Relaxed structures from a DFT study of W substituting for Si at the coincidence interface of tetragonal WSi2(110) with Si-terminated 3C-SiC(111)

They can include metastable forms and reference structures, such as a clean host or a free molecule. Learned potentials proposed many of the starting structures, and made any amorphous part.

A periodic cell (Si53W28), relaxed in r2SCAN:
81
Lattice="9.6348 0 0 0 9.6348 0 4.8174 4.8174 11.7056" pbc="T T T"
W 9.632 0.002 0.003
Si 1.627 1.629 1.268
Si 4.816 1.614 1.286
Si 8.004 1.63 1.268
Si 1.611 4.818 1.286
Si 4.815 4.819 1.288
Si 8.02 4.818 1.286
Si 1.626 8.009 1.268
Si 4.816 8.023 1.286
Si 8.005 8.007 1.268
Si 3.217 3.219 2.611
Si 6.414 3.22 2.612
Si 9.633 3.204 2.598
Si 3.216 6.418 2.611
Si 6.415 6.418 2.611
Si 9.633 6.431 2.597
Si 3.203 9.636 2.597
Si 6.43 9.636 2.598
W 9.629 9.64 2.628
W 1.624 1.626 3.922
W 4.816 1.61 3.904
W 8.007 1.627 3.923
W 1.608 4.819 3.904
W 4.815 4.819 3.905
W 8.023 4.818 3.904
W 1.622 8.012 3.921
W 4.815 8.026 3.903
W 8.008 8.01 3.922
Si 3.23 3.233 5.203
Si 6.4 3.234 5.203
Si 9.633 3.232 5.209
Si 3.23 6.404 5.202
Si 6.4 6.404 5.203
Si 9.633 6.405 5.208
Si 3.229 9.635 5.208
Si 6.402 9.635 5.208
Si 9.633 9.636 5.231
Si 4.815 4.819 6.524
Si 8.028 4.819 6.523
Si 11.237 4.819 6.522
Si 4.815 8.032 6.522
Si 8.022 8.025 6.527
Si 11.244 8.025 6.527
Si 4.815 11.24 6.522
Si 8.022 11.247 6.528
Si 11.244 11.247 6.527
W 6.421 3.213 7.807
W 9.633 3.213 7.806
W 12.844 3.213 7.807
W 6.421 6.425 7.807
W 9.633 6.425 7.806
W 12.844 6.425 7.807
W 6.422 9.636 7.806
W 9.633 9.636 7.797
W 12.844 9.636 7.806
Si 4.815 4.819 9.087
Si 8.028 4.819 9.093
Si 11.238 4.819 9.093
Si 4.815 8.031 9.093
Si 8.028 8.031 9.095
Si 11.238 8.032 9.095
Si 4.816 11.241 9.093
Si 8.028 11.241 9.095
Si 11.237 11.241 9.095
Si 6.43 6.432 10.408
Si 9.633 6.424 10.411
Si 12.836 6.433 10.408
Si 6.421 9.636 10.41
Si 9.633 9.636 10.408
Si 12.845 9.636 10.411
Si 6.429 12.84 10.409
Si 9.633 12.848 10.41
Si 12.837 12.839 10.408
W 8.044 4.819 11.696
W 11.223 4.819 11.696
W 4.815 8.046 11.696
W 8.031 8.035 11.701
W 11.234 8.035 11.702
W 4.816 11.225 11.696
W 8.031 11.238 11.701
W 11.234 11.237 11.701

A periodic cell (C36Si83W25), relaxed in r2SCAN with the first 30 atoms held:
144
Lattice="9.0288 0 0 4.4595 7.8506 0 -0.4558 -0.2653 24.1476" pbc="T T T"
Si -0.055 -0.036 20.827
Si 7.448 2.585 20.827
Si 1.467 2.605 20.884
Si 4.468 2.589 20.877
Si 2.936 5.221 20.877
Si 5.922 5.197 20.877
Si 2.953 -0.04 21.004
Si 5.972 -0.029 20.993
Si 8.93 5.203 21.004
C 8.975 1.719 21.373
C 4.418 4.322 21.438
C 2.96 1.753 21.627
C 5.986 1.76 21.574
C 7.391 4.273 21.568
C 10.493 4.323 21.627
C 5.844 6.931 21.568
C 8.92 6.942 21.581
C 11.993 6.951 21.574
Si 8.912 1.683 23.246
Si 4.374 4.296 23.319
Si 4.36 1.635 23.593
W 6.633 2.965 23.634
Si 11.082 5.598 23.593
W 4.332 6.918 23.634
Si 2.108 0.339 23.692
Si 6.671 0.378 23.738
W 2.113 2.98 23.669
Si 8.842 4.28 23.692
Si 6.616 5.601 23.697
W 8.863 6.909 23.809
Si 1.444 -0.013 1.742
Si 1.464 2.604 1.695
Si 5.968 2.616 1.722
Si 3.688 3.898 1.687
Si 8.208 3.878 1.743
Si 3.699 6.514 1.722
Si 5.993 -0.016 1.804
W 3.721 1.288 1.798
W 8.239 1.292 1.805
W 5.945 5.212 1.784
W 10.463 5.216 1.798
Si 8.194 6.52 1.808
Si 2.613 0.648 4.018
Si 7.139 0.652 4.023
Si 4.848 1.948 4.019
Si 9.368 1.949 4.032
W 2.588 3.258 4.035
W 7.101 3.259 4.033
Si 4.836 4.566 4.013
Si 9.359 4.569 4.018
Si 7.068 5.865 4.019
Si 11.594 5.87 4.019
W 4.817 7.182 4.033
W 9.335 7.185 4.055
Si 1.487 -0.004 6.282
Si 6.007 -0.007 6.301
W 3.741 1.305 6.292
W 8.258 1.304 6.292
Si 1.485 2.616 6.317
Si 5.995 2.615 6.29
Si 3.707 3.909 6.304
Si 8.236 3.912 6.282
W 5.968 5.226 6.275
W 10.488 5.226 6.292
Si 3.712 6.539 6.29
Si 8.233 6.544 6.291
W 7.128 3.268 8.519
Si 7.12 5.896 8.488
W 4.839 7.201 8.519
W 9.355 7.197 8.549
Si 2.633 0.666 8.58
Si 7.148 0.658 8.618
Si 4.859 1.952 8.566
Si 9.395 1.965 8.623
W 2.606 3.269 8.574
Si 4.805 4.549 8.565
Si 9.384 4.577 8.58
Si 11.602 5.878 8.566
W 5.985 5.235 10.622
Si 6.025 2.617 10.733
Si 3.728 6.563 10.733
Si 1.52 0.005 10.77
W 3.77 1.319 10.824
W 8.263 1.306 10.822
Si 8.261 3.936 10.77
W 10.514 5.243 10.824
Si 8.224 6.539 10.798
Si 6.011 -0.005 11.016
Si 1.545 2.651 11.12
W 3.865 4.001 11.414
Si -0.109 0.034 13.248
Si 7.482 2.504 13.248
Si 5.936 5.206 13.152
Si 3.001 0.017 13.273
Si 5.954 -0.039 13.348
Si 4.379 2.412 13.34
Si 9.004 5.217 13.273
Si 11.767 5.232 13.341
Si 1.408 2.57 13.456
C 4.362 4.289 13.752
C 7.442 4.307 13.833
C 5.898 6.959 13.833
C 5.95 1.703 13.97
C 8.915 6.94 13.979
C 11.926 6.948 13.97
C 2.895 1.677 14.099
C 8.942 1.7 14.073
C 10.395 4.304 14.099
Si 4.39 4.306 15.771
Si 7.438 4.322 15.785
Si 5.91 6.947 15.785
Si 2.924 1.686 15.933
Si 5.939 1.698 15.852
Si 8.941 1.7 15.917
Si 10.417 4.325 15.933
Si 8.914 6.939 15.861
Si 11.916 6.94 15.852
C 5.913 3.462 16.411
C 4.408 6.046 16.411
C 1.423 0.809 16.521
C 4.447 0.82 16.529
C 7.431 0.821 16.504
C 2.925 3.453 16.495
C 8.913 3.453 16.521
C 7.408 6.062 16.462
C 10.416 6.077 16.529
Si 5.927 3.459 18.328
Si 4.413 6.06 18.328
Si 1.439 0.826 18.391
Si 4.45 0.817 18.419
Si 7.439 0.826 18.375
Si 2.937 3.46 18.373
Si 8.935 3.459 18.391
Si 7.423 6.071 18.387
Si 10.415 6.081 18.419
C -0.072 -0.053 18.959
C 1.439 2.588 18.995
C 4.439 2.571 18.996
C 7.425 2.579 18.959
C 2.906 5.205 18.996
C 5.918 5.195 18.982
C 2.933 -0.038 19.07
C 5.962 -0.034 19.081
C 8.922 5.185 19.07

A periodic cell (C36Si83W25), relaxed in r2SCAN with the first 30 atoms held:
144
Lattice="9.0288 0 0 4.4595 7.8506 0 -0.4558 -0.2653 24.1476" pbc="T T T"
Si -0.055 -0.036 20.827
Si 7.448 2.585 20.827
Si 1.467 2.605 20.884
Si 4.468 2.589 20.877
Si 2.936 5.221 20.877
Si 5.922 5.197 20.877
Si 2.953 -0.04 21.004
Si 5.972 -0.029 20.993
Si 8.93 5.203 21.004
C 8.975 1.719 21.373
C 4.418 4.322 21.438
C 2.96 1.753 21.627
C 5.986 1.76 21.574
C 7.391 4.273 21.568
C 10.493 4.323 21.627
C 5.844 6.931 21.568
C 8.92 6.942 21.581
C 11.993 6.951 21.574
Si 8.912 1.683 23.246
Si 4.374 4.296 23.319
Si 4.36 1.635 23.593
W 6.633 2.965 23.634
Si 11.082 5.598 23.593
W 4.332 6.918 23.634
Si 2.108 0.339 23.692
Si 6.671 0.378 23.738
W 2.113 2.98 23.669
Si 8.842 4.28 23.692
Si 6.616 5.601 23.697
W 8.863 6.909 23.809
Si 1.458 2.572 1.691
Si 5.963 2.584 1.723
Si 8.202 3.846 1.742
Si 3.682 3.867 1.689
Si 3.694 6.482 1.722
Si 5.898 7.805 1.745
W 3.714 1.256 1.8
W 8.231 1.258 1.808
W 5.938 5.179 1.782
W 10.456 5.185 1.799
Si 8.189 6.489 1.805
Si 10.447 7.803 1.807
Si 2.599 0.587 4.021
Si 7.127 0.591 4.023
Si 4.834 1.886 4.027
Si 9.355 1.887 4.031
W 2.574 3.197 4.031
W 7.088 3.199 4.035
Si 4.825 4.508 4.009
Si 9.347 4.509 4.019
Si 7.058 5.806 4.015
Si 11.583 5.81 4.023
W 4.806 7.121 4.038
W 9.321 7.124 4.056
W 3.721 1.216 6.297
W 8.241 1.216 6.295
Si 1.464 2.522 6.301
Si 5.978 2.522 6.287
Si 3.686 3.82 6.287
Si 8.218 3.826 6.29
W 5.953 5.135 6.277
W 10.467 5.138 6.291
Si 3.696 6.455 6.304
Si 8.212 6.461 6.299
Si 5.929 7.757 6.302
Si 10.449 7.757 6.297
W 7.105 3.139 8.534
Si 4.814 4.448 8.5
Si 7.091 5.786 8.51
W 4.823 7.085 8.54
W 9.347 7.091 8.547
Si 2.575 0.535 8.649
Si 7.129 0.546 8.603
Si 4.846 1.838 8.568
Si 9.38 1.833 8.627
W 2.58 3.153 8.558
Si 9.361 4.456 8.574
Si 11.578 5.77 8.569
W 5.973 5.09 10.618
Si 3.695 6.394 10.736
Si 8.216 6.369 10.722
W 3.711 1.15 10.83
W 8.262 1.156 10.802
Si 5.993 2.514 10.802
Si 3.701 3.768 10.792
Si 8.223 3.785 10.795
W 10.48 5.123 10.843
Si 5.998 -0.113 11.011
Si 1.461 2.439 11.099
W 5.953 7.581 11.443
Si 5.95 5.218 13.14
Si 2.826 5.236 13.249
Si 5.977 0.011 13.341
Si 8.86 0.135 13.333
Si 4.405 2.569 13.25
Si 7.481 2.595 13.251
Si 9.063 5.251 13.267
Si 3.092 0.131 13.371
Si 1.447 2.638 13.457
C 4.415 4.375 13.818
C 7.483 4.388 13.845
C 5.924 7.051 13.752
C 5.954 1.767 13.928
C 8.954 6.98 13.995
C 11.931 6.973 13.973
C 2.961 1.798 14.104
C 8.949 1.804 14.077
C 10.463 4.364 14.097
Si 5.956 1.753 15.832
Si 4.432 4.366 15.759
Si 7.463 4.374 15.789
Si 5.926 7.013 15.794
Si 2.967 1.772 15.935
Si 8.955 1.774 15.92
Si 10.462 4.376 15.931
Si 8.944 6.984 15.87
Si 11.931 6.979 15.851
C 5.944 3.506 16.419
C 4.436 6.107 16.411
C 1.451 0.877 16.494
C 4.471 0.868 16.525
C 7.45 0.869 16.489
C 2.963 3.517 16.518
C 8.944 3.515 16.526
C 7.422 6.118 16.451
C 10.438 6.122 16.54
Si 5.944 3.484 18.326
Si 4.429 6.094 18.328
Si 4.466 0.848 18.416
Si 1.454 0.86 18.384
Si 7.452 0.856 18.368
Si 2.955 3.493 18.38
Si 8.951 3.492 18.393
Si 7.431 6.102 18.388
Si 10.429 6.11 18.423
C -0.058 -0.022 18.953
C 1.453 2.616 18.996
C 4.454 2.596 18.998
C 7.441 2.604 18.959
C 2.92 5.236 18.999
C 5.93 5.22 18.981
C 2.944 -0.01 19.064
C 5.975 -0.007 19.08
C 8.932 5.214 19.07

A periodic cell (C36Si83W25), relaxed in r2SCAN with the first 30 atoms held:
144
Lattice="9.0288 0 0 4.4595 7.8506 0 -0.4558 -0.2653 24.1476" pbc="T T T"
Si -0.055 -0.036 20.827
Si 7.448 2.585 20.827
Si 1.467 2.605 20.884
Si 4.468 2.589 20.877
Si 2.936 5.221 20.877
Si 5.922 5.197 20.877
Si 2.953 -0.04 21.004
Si 5.972 -0.029 20.993
Si 8.93 5.203 21.004
C 8.975 1.719 21.373
C 4.418 4.322 21.438
C 2.96 1.753 21.627
C 5.986 1.76 21.574
C 7.391 4.273 21.568
C 10.493 4.323 21.627
C 5.844 6.931 21.568
C 8.92 6.942 21.581
C 11.993 6.951 21.574
Si 8.912 1.683 23.246
Si 4.374 4.296 23.319
Si 4.36 1.635 23.593
W 6.633 2.965 23.634
Si 11.082 5.598 23.593
W 4.332 6.918 23.634
Si 2.108 0.339 23.692
Si 6.671 0.378 23.738
W 2.113 2.98 23.669
Si 8.842 4.28 23.692
Si 6.616 5.601 23.697
W 8.863 6.909 23.809
Si 1.444 -0.015 1.742
Si 1.464 2.603 1.693
Si 5.968 2.615 1.722
Si 3.688 3.897 1.685
Si 8.207 3.877 1.742
Si 3.7 6.513 1.722
Si 5.992 -0.017 1.805
W 3.721 1.286 1.799
W 8.238 1.29 1.806
W 5.945 5.211 1.785
W 10.463 5.215 1.799
Si 8.194 6.52 1.808
Si 2.612 0.645 4.018
Si 7.137 0.649 4.024
Si 4.847 1.946 4.018
Si 9.365 1.946 4.027
W 2.587 3.256 4.037
W 7.101 3.256 4.035
Si 4.838 4.567 4.015
Si 9.358 4.567 4.019
Si 7.07 5.865 4.017
Si 11.593 5.868 4.018
W 4.817 7.181 4.035
W 9.333 7.182 4.06
Si 1.487 -0.012 6.289
Si 6.004 -0.011 6.304
W 3.748 1.292 6.298
W 8.256 1.3 6.298
Si 1.48 2.611 6.293
Si 5.995 2.611 6.285
Si 3.706 3.906 6.29
Si 8.231 3.913 6.289
W 5.969 5.224 6.277
W 10.482 5.236 6.298
Si 3.71 6.538 6.285
Si 8.23 6.54 6.311
W 2.605 3.266 8.536
W 7.119 3.267 8.525
Si 4.85 4.573 8.508
W 4.836 7.191 8.525
Si 2.634 0.661 8.566
Si 7.155 0.659 8.616
Si 4.872 1.962 8.574
Si 9.388 1.958 8.619
Si 9.383 4.578 8.566
Si 7.141 5.906 8.558
Si 11.62 5.881 8.574
W 9.345 7.189 8.625
Si 1.513 0.018 10.741
Si 8.271 3.921 10.741
W 6.021 5.254 10.661
W 8.247 1.295 10.806
W 3.763 1.351 10.794
Si 6.01 2.667 10.818
Si 3.714 3.911 10.789
W 10.541 5.218 10.794
Si 3.765 6.522 10.818
Si 6.04 0.01 10.991
Si 1.497 2.621 11.088
W 8.248 6.551 11.223
Si 4.39 2.515 13.24
Si 2.832 5.191 13.239
Si 5.923 5.198 13.193
Si -0.106 0.017 13.272
Si 7.469 2.515 13.272
Si 2.931 -0.005 13.369
Si 5.966 -0.032 13.359
Si 1.419 2.577 13.416
Si 8.95 5.167 13.369
C 4.388 4.305 13.833
C 7.419 4.288 13.921
C 5.87 6.949 13.92
C 2.924 1.705 14.039
C 5.926 1.708 13.951
C 8.955 1.708 14.049
C 10.433 4.316 14.039
C 8.91 6.937 13.967
C 11.918 6.925 13.951
Si 5.933 1.703 15.84
Si 4.404 4.314 15.765
Si 7.425 4.307 15.828
Si 5.89 6.944 15.827
Si 11.917 6.933 15.84
Si 2.933 1.701 15.901
Si 8.95 1.705 15.904
Si 10.434 4.325 15.901
Si 8.904 6.933 15.885
C 5.907 3.452 16.444
C 4.397 6.047 16.444
C 1.433 0.822 16.515
C 4.443 0.82 16.516
C 7.434 0.823 16.486
C 2.928 3.455 16.487
C 8.929 3.456 16.515
C 7.402 6.059 16.481
C 10.414 6.074 16.517
Si 5.926 3.454 18.337
Si 4.408 6.062 18.337
Si 1.442 0.833 18.389
Si 4.447 0.818 18.416
Si 7.443 0.828 18.365
Si 2.934 3.459 18.366
Si 8.943 3.458 18.389
Si 7.421 6.07 18.399
Si 10.414 6.079 18.416
C -0.07 -0.049 18.959
C 1.442 2.59 19
C 4.435 2.569 18.998
C 7.43 2.579 18.959
C 2.902 5.203 18.998
C 5.916 5.194 18.989
C 2.933 -0.037 19.072
C 5.963 -0.034 19.073
C 8.923 5.184 19.071

A periodic cell (C36Si83W25), relaxed in r2SCAN with the first 30 atoms held:
144
Lattice="9.0288 0 0 4.4595 7.8506 0 -0.4558 -0.2653 24.1476" pbc="T T T"
Si -0.055 -0.036 20.827
Si 7.448 2.585 20.827
Si 1.467 2.605 20.884
Si 4.468 2.589 20.877
Si 2.936 5.221 20.877
Si 5.922 5.197 20.877
Si 2.953 -0.04 21.004
Si 5.972 -0.029 20.993
Si 8.93 5.203 21.004
C 8.975 1.719 21.373
C 4.418 4.322 21.438
C 2.96 1.753 21.627
C 5.986 1.76 21.574
C 7.391 4.273 21.568
C 10.493 4.323 21.627
C 5.844 6.931 21.568
C 8.92 6.942 21.581
C 11.993 6.951 21.574
Si 8.912 1.683 23.246
Si 4.374 4.296 23.319
Si 4.36 1.635 23.593
W 6.633 2.965 23.634
Si 11.082 5.598 23.593
W 4.332 6.918 23.634
Si 2.108 0.339 23.692
Si 6.671 0.378 23.738
W 2.113 2.98 23.669
Si 8.842 4.28 23.692
Si 6.616 5.601 23.697
W 8.863 6.909 23.809
Si 1.401 0.002 1.743
Si 5.925 2.629 1.72
Si 10.451 2.616 1.69
Si 3.646 3.911 1.691
Si 8.165 3.892 1.744
Si 12.686 6.529 1.723
Si 5.95 -0.002 1.808
W 3.678 1.298 1.8
W 8.192 1.304 1.81
W 5.9 5.224 1.782
W 10.42 5.228 1.8
Si 8.151 6.535 1.805
Si 2.528 0.672 4.023
Si 7.054 0.676 4.022
Si 4.762 1.973 4.024
Si 9.283 1.972 4.031
W 2.504 3.283 4.032
W 7.016 3.283 4.036
Si 4.754 4.593 4.011
Si 9.277 4.595 4.021
Si 6.984 5.891 4.017
Si 11.511 5.897 4.024
W 4.735 7.205 4.038
W 9.25 7.209 4.058
Si 1.362 0.028 6.312
Si 5.884 0.029 6.312
W 3.615 1.345 6.295
W 8.139 1.339 6.29
Si 5.872 2.649 6.288
Si 10.39 2.652 6.293
Si 3.584 3.951 6.299
Si 8.109 3.951 6.286
W 5.843 5.268 6.28
W 10.366 5.263 6.295
Si 8.105 6.578 6.288
Si 12.614 6.579 6.3
W 6.967 3.324 8.51
Si 4.686 4.629 8.532
Si 9.22 4.626 8.547
Si 6.953 5.94 8.539
W 9.201 7.253 8.542
Si 2.474 0.709 8.588
Si 6.999 0.709 8.599
Si 4.71 2.005 8.589
Si 9.229 2.011 8.606
W 2.44 3.311 8.575
Si 11.479 5.964 8.634
W 4.672 7.245 8.556
W 5.805 5.291 10.672
Si 1.284 0.016 10.792
W 8.067 1.431 10.78
Si 5.829 2.732 10.819
Si 3.561 4.039 10.769
Si 8.038 4.001 10.773
W 10.262 5.314 10.781
Si 8.025 6.597 10.81
Si 5.832 0.095 10.856
W 3.619 1.338 10.854
Si 10.329 2.706 11.056
W 12.424 6.649 11.481
Si 7.549 2.52 13.228
Si 6.008 5.195 13.192
Si 9.098 5.215 13.247
Si 3.098 0.043 13.283
Si 6.052 -0.047 13.315
Si 4.467 2.49 13.269
Si 0.115 0.023 13.377
Si 1.51 2.593 13.41
Si 3.004 5.09 13.395
C 7.552 4.31 13.845
C 6.034 1.689 13.934
C 4.54 4.257 13.931
C 6.061 6.947 13.935
C 12.059 6.916 13.868
C 9.043 1.718 14.033
C 9.026 6.938 13.961
C 2.995 1.718 14.077
C 10.529 4.319 14.053
Si 6.014 1.693 15.828
Si 4.512 4.29 15.816
Si 7.527 4.316 15.784
Si 6.019 6.942 15.834
Si 9.001 6.94 15.847
Si 12.021 6.92 15.841
Si 3.009 1.706 15.921
Si 9.037 1.705 15.9
Si 10.523 4.319 15.91
C 6.02 3.44 16.444
C 4.499 6.047 16.433
C 1.509 0.819 16.523
C 4.523 0.82 16.517
C 7.518 0.81 16.462
C 3.011 3.457 16.517
C 9.011 3.453 16.505
C 7.508 6.052 16.483
C 10.507 6.076 16.499
Si 5.986 3.448 18.336
Si 4.462 6.062 18.338
Si 1.489 0.831 18.393
Si 4.495 0.817 18.411
Si 7.492 0.821 18.359
Si 2.984 3.458 18.381
Si 8.991 3.456 18.384
Si 7.478 6.066 18.395
Si 10.469 6.079 18.408
C -0.027 -0.051 18.959
C 1.484 2.588 19.004
C 4.484 2.568 18.999
C 7.479 2.571 18.956
C 2.949 5.205 18.998
C 5.965 5.191 18.985
C 2.977 -0.04 19.07
C 6.006 -0.035 19.068
C 8.972 5.182 19.067

A periodic cell (C36Si83W25), relaxed in r2SCAN with the first 30 atoms held:
144
Lattice="9.0288 0 0 4.4595 7.8506 0 -0.4558 -0.2653 24.1476" pbc="T T T"
Si -0.055 -0.036 20.827
Si 7.448 2.585 20.827
Si 1.467 2.605 20.884
Si 4.468 2.589 20.877
Si 2.936 5.221 20.877
Si 5.922 5.197 20.877
Si 2.953 -0.04 21.004
Si 5.972 -0.029 20.993
Si 8.93 5.203 21.004
C 8.975 1.719 21.373
C 4.418 4.322 21.438
C 2.96 1.753 21.627
C 5.986 1.76 21.574
C 7.391 4.273 21.568
C 10.493 4.323 21.627
C 5.844 6.931 21.568
C 8.92 6.942 21.581
C 11.993 6.951 21.574
Si 8.912 1.683 23.246
Si 4.374 4.296 23.319
Si 4.36 1.635 23.593
W 6.633 2.965 23.634
Si 11.082 5.598 23.593
W 4.332 6.918 23.634
Si 2.108 0.339 23.692
Si 6.671 0.378 23.738
W 2.113 2.98 23.669
Si 8.842 4.28 23.692
Si 6.616 5.601 23.697
W 8.863 6.909 23.809
Si 5.956 2.607 1.716
Si 10.48 2.595 1.686
Si 3.677 3.89 1.682
Si 8.195 3.869 1.738
Si 3.686 6.506 1.716
Si 5.891 7.829 1.737
W 3.709 1.278 1.794
W 8.224 1.282 1.801
W 5.932 5.203 1.777
W 10.45 5.208 1.794
Si 8.181 6.512 1.803
Si 10.439 7.826 1.803
Si 2.587 0.63 4.011
Si 7.11 0.634 4.014
Si 4.822 1.931 4.014
Si 9.339 1.931 4.015
W 2.562 3.242 4.017
W 7.075 3.242 4.026
Si 4.815 4.553 3.999
Si 9.333 4.553 4.011
Si 7.046 5.851 4.009
Si 11.568 5.854 4.014
W 4.792 7.165 4.025
W 9.308 7.168 4.049
Si 1.449 -0.034 6.276
Si 5.964 -0.034 6.306
W 3.706 1.275 6.283
W 8.216 1.277 6.274
Si 1.441 2.589 6.268
Si 5.956 2.59 6.279
Si 3.679 3.891 6.263
Si 8.193 3.892 6.277
W 5.937 5.206 6.263
W 10.446 5.207 6.283
Si 3.671 6.515 6.279
Si 8.194 6.52 6.294
W 2.566 3.243 8.478
W 7.067 3.233 8.511
Si 4.793 4.54 8.497
Si 7.067 5.863 8.528
W 4.78 7.163 8.511
Si 2.571 0.636 8.564
Si 7.106 0.631 8.595
Si 4.827 1.92 8.582
Si 9.335 1.929 8.555
Si 9.33 4.536 8.564
Si 11.561 5.863 8.581
W 9.314 7.171 8.585
W 5.928 5.201 10.629
Si 1.446 -0.076 10.783
W 8.238 1.29 10.801
Si 5.95 2.631 10.833
Si 3.689 3.898 10.752
Si 8.154 3.91 10.783
Si 3.704 6.489 10.833
W 3.686 1.301 10.852
W 1.435 2.586 10.949
W 10.458 5.178 10.852
Si 8.145 6.492 10.853
Si 5.963 -0.034 10.998
Si 5.946 5.211 13.161
Si -0.075 0.042 13.296
Si 3.037 0.052 13.325
Si 4.409 2.506 13.29
Si 7.506 2.53 13.296
Si 2.835 5.212 13.29
Si 9.052 5.23 13.325
Si 5.982 -0.023 13.365
Si 1.469 2.606 13.456
C 4.414 4.32 13.824
C 7.482 4.333 13.852
C 5.941 6.981 13.852
C 5.967 1.723 13.963
C 8.951 6.96 14.006
C 11.952 6.953 13.963
C 2.96 1.722 14.115
C 8.985 1.725 14.07
C 10.466 4.338 14.115
Si 4.43 4.329 15.767
Si 7.47 4.338 15.798
Si 5.939 6.968 15.798
Si 2.967 1.719 15.944
Si 5.963 1.718 15.853
Si 8.976 1.72 15.921
Si 10.467 4.347 15.944
Si 8.945 6.957 15.882
Si 11.946 6.952 15.853
C 5.947 3.476 16.429
C 4.437 6.069 16.429
C 1.459 0.834 16.525
C 4.479 0.837 16.545
C 7.46 0.838 16.5
C 2.963 3.476 16.522
C 8.952 3.472 16.525
C 7.436 6.079 16.475
C 10.446 6.097 16.545
Si 5.947 3.467 18.33
Si 4.43 6.073 18.33
Si 1.458 0.839 18.393
Si 4.469 0.828 18.426
Si 7.458 0.837 18.373
Si 2.956 3.471 18.382
Si 8.956 3.469 18.393
Si 7.438 6.08 18.392
Si 10.434 6.092 18.426
C -0.055 -0.041 18.964
C 1.457 2.599 19.006
C 4.456 2.579 19.006
C 7.443 2.588 18.964
C 2.922 5.216 19.006
C 5.933 5.204 18.989
C 2.948 -0.029 19.076
C 5.98 -0.024 19.088
C 8.937 5.194 19.076

A periodic cell (C36Si83W25), relaxed in r2SCAN with the first 30 atoms held:
144
Lattice="9.0288 0 0 4.4595 7.8506 0 -0.4558 -0.2653 24.1476" pbc="T T T"
Si -0.055 -0.036 20.827
Si 7.448 2.585 20.827
Si 1.467 2.605 20.884
Si 4.468 2.589 20.877
Si 2.936 5.221 20.877
Si 5.922 5.197 20.877
Si 2.953 -0.04 21.004
Si 5.972 -0.029 20.993
Si 8.93 5.203 21.004
C 8.975 1.719 21.373
C 4.418 4.322 21.438
C 2.96 1.753 21.627
C 5.986 1.76 21.574
C 7.391 4.273 21.568
C 10.493 4.323 21.627
C 5.844 6.931 21.568
C 8.92 6.942 21.581
C 11.993 6.951 21.574
Si 8.912 1.683 23.246
Si 4.374 4.296 23.319
Si 4.36 1.635 23.593
W 6.633 2.965 23.634
Si 11.082 5.598 23.593
W 4.332 6.918 23.634
Si 2.108 0.339 23.692
Si 6.671 0.378 23.738
W 2.113 2.98 23.669
Si 8.842 4.28 23.692
Si 6.616 5.601 23.697
W 8.863 6.909 23.809
Si 1.454 2.597 1.686
Si 5.958 2.608 1.716
Si 3.678 3.891 1.683
Si 8.197 3.871 1.737
Si 3.688 6.507 1.716
Si 5.892 7.83 1.737
W 3.71 1.28 1.794
W 8.228 1.284 1.8
W 5.931 5.203 1.776
W 10.452 5.209 1.794
Si 8.182 6.513 1.8
Si 10.441 7.828 1.799
Si 2.59 0.633 4.011
Si 7.118 0.639 4.006
Si 4.826 1.934 4.013
Si 9.348 1.936 4.016
W 2.566 3.244 4.023
W 7.08 3.245 4.025
Si 4.814 4.552 4.002
Si 9.337 4.555 4.011
Si 7.043 5.85 4.003
Si 11.572 5.856 4.013
W 4.796 7.168 4.025
W 9.311 7.17 4.04
Si 1.458 -0.029 6.279
Si 5.977 -0.026 6.271
W 3.706 1.288 6.283
W 8.232 1.287 6.271
Si 1.454 2.597 6.293
Si 5.962 2.596 6.275
Si 3.674 3.889 6.287
Si 8.201 3.897 6.279
W 5.93 5.202 6.263
W 10.458 5.202 6.283
Si 3.679 6.518 6.275
Si 8.185 6.515 6.26
Si 7.129 0.645 8.526
W 7.09 3.251 8.511
Si 4.802 4.546 8.528
Si 7.072 5.867 8.509
W 4.806 7.175 8.511
W 9.298 7.163 8.46
Si 2.583 0.638 8.574
Si 4.843 1.925 8.573
Si 9.346 1.935 8.591
W 2.558 3.24 8.585
Si 9.337 4.547 8.574
Si 11.573 5.876 8.573
W 5.946 5.212 10.642
Si 1.47 -0.049 10.814
W 5.981 -0.022 10.828
W 3.736 1.246 10.849
W 8.199 1.268 10.79
Si 5.976 2.657 10.811
Si 3.693 3.9 10.847
Si 8.19 3.918 10.814
W 10.435 5.249 10.849
Si 3.739 6.499 10.811
Si 8.165 6.503 10.774
Si 1.459 2.6 11.086
Si 5.949 5.213 13.181
Si -0.074 0.025 13.304
Si 5.967 -0.031 13.32
Si 3.021 0.054 13.316
Si 4.401 2.526 13.308
Si 7.491 2.538 13.304
Si 2.848 5.195 13.308
Si 9.046 5.216 13.316
Si 1.45 2.595 13.461
C 4.424 4.325 13.862
C 7.48 4.33 13.875
C 5.937 6.98 13.875
C 5.956 1.724 13.968
C 8.932 6.949 14
C 11.947 6.942 13.968
C 2.942 1.729 14.096
C 8.977 1.721 14.055
C 10.463 4.319 14.096
Si 4.435 4.332 15.787
Si 7.464 4.337 15.81
Si 5.935 6.963 15.81
Si 2.958 1.721 15.936
Si 5.957 1.72 15.853
Si 8.973 1.718 15.917
Si 10.464 4.337 15.936
Si 8.932 6.95 15.873
Si 11.944 6.945 15.853
C 5.945 3.473 16.444
C 4.434 6.069 16.444
C 1.454 0.834 16.525
C 4.47 0.834 16.534
C 7.456 0.836 16.495
C 2.961 3.474 16.522
C 8.95 3.468 16.525
C 7.43 6.075 16.488
C 10.44 6.09 16.534
Si 5.945 3.466 18.337
Si 4.428 6.073 18.337
Si 1.455 0.839 18.394
Si 4.464 0.826 18.42
Si 7.456 0.835 18.37
Si 2.954 3.47 18.383
Si 8.954 3.466 18.394
Si 7.436 6.078 18.397
Si 10.43 6.088 18.42
C -0.058 -0.041 18.965
C 1.455 2.598 19.007
C 4.454 2.577 19.006
C 7.443 2.585 18.965
C 2.918 5.215 19.006
C 5.931 5.202 18.995
C 2.946 -0.03 19.077
C 5.977 -0.026 19.082
C 8.936 5.192 19.077
